Relaxed point defects in WMo (Cmmm)

Each is one defect in a periodic cell, named by the atoms that it adds and removes. Nearby atoms may have rearranged, and its site needn't be the most stable one. Unless it was free, the lattice is the bulk crystal's, which may come from another functional.

Sn in place of one W atom (Mo24SnW23), relaxed in r2SCAN:
48
Lattice="9.4784 0 0 3.1595 0 -8.9366 0 8.942 -4.4683" pbc="T T T"
Mo 4.746 4.476 -11.169
Mo 7.904 4.473 -11.169
Mo 11.063 4.473 -11.168
Mo 3.166 6.726 -11.177
Mo 6.33 6.703 -11.16
Mo 9.476 6.699 -11.162
Mo 4.782 8.939 -11.132
Sn 3.165 0.003 -8.935
W 6.323 0.002 -8.934
W 9.484 0.003 -8.935
W 7.904 2.242 -8.937
W 4.786 2.297 -8.938
W 11.02 2.297 -8.931
W 3.163 4.489 -8.945
W 6.331 4.476 -8.934
W 9.479 4.483 -8.926
W 4.744 6.706 -8.93
W 7.903 6.714 -8.94
W 11.065 6.701 -8.934
Mo 7.904 0.006 -6.702
Mo 11.022 0.001 -6.651
Mo 3.162 2.226 -6.706
Mo 6.333 2.244 -6.692
Mo 9.475 2.245 -6.697
Mo 1.585 4.474 -6.7
Mo 4.746 4.48 -6.695
Mo 7.904 4.467 -6.706
Mo 3.172 6.702 -6.705
Mo 6.314 6.704 -6.71
Mo 9.486 6.721 -6.695
W 3.17 0.003 -4.458
W 6.324 0.003 -4.466
W 9.478 0.003 -4.475
W 1.583 2.247 -4.467
W 4.746 2.234 -4.462
W 7.904 2.242 -4.471
W 3.17 4.465 -4.474
W 6.319 4.472 -4.468
W 9.485 4.459 -4.456
W 1.628 6.65 -4.47
W 4.744 6.706 -4.464
W 7.863 6.652 -4.463
Mo 1.626 0.004 -2.283
Mo 7.866 0.009 -2.27
Mo 4.745 0 -2.231
Mo 3.171 2.247 -2.239
Mo 6.317 2.246 -2.241
Mo 9.483 2.222 -2.224

Sn in place of one Mo atom (Mo23SnW24), relaxed in r2SCAN:
48
Lattice="9.4784 0 0 3.1595 0 -8.9366 0 8.942 -4.4683" pbc="T T T"
Mo 3.124 6.653 -11.167
Mo 6.357 6.652 -11.174
Mo 9.479 6.704 -11.17
W 4.739 2.226 -8.924
W 7.906 2.243 -8.944
W 11.05 2.241 -8.947
W 3.157 4.469 -8.937
W 6.321 4.473 -8.936
W 9.478 4.471 -8.937
W 4.739 6.716 -8.949
W 7.907 6.701 -8.926
W 11.05 6.699 -8.929
W 6.357 8.938 -8.891
Sn 4.739 0 -6.702
Mo 7.894 0 -6.701
Mo 11.062 0 -6.704
Mo 9.478 2.238 -6.703
Mo 3.121 2.29 -6.699
Mo 6.355 2.289 -6.707
Mo 1.577 4.477 -6.695
Mo 4.738 4.49 -6.711
Mo 7.902 4.469 -6.702
Mo 3.161 6.695 -6.703
Mo 6.318 6.705 -6.697
Mo 9.477 6.713 -6.708
Mo 4.746 8.94 -6.693
W 9.478 0.002 -4.47
W 1.57 2.241 -4.464
W 4.736 2.229 -4.478
W 7.909 2.239 -4.458
W 3.159 4.471 -4.468
W 6.32 4.474 -4.462
W 9.477 4.468 -4.475
W 1.583 6.713 -4.459
W 4.748 6.701 -4.472
W 7.889 6.702 -4.479
W 6.32 8.94 -4.466
W 3.12 0 -4.409
Mo 1.573 0.002 -2.243
Mo 7.899 0 -2.234
Mo 3.158 2.247 -2.233
Mo 6.32 2.229 -2.228
Mo 9.479 2.237 -2.24
Mo 1.581 4.452 -2.225
Mo 4.742 4.465 -2.242
Mo 7.896 4.473 -2.234
W 3.199 0 -0.06
W 9.441 0.004 -0.045
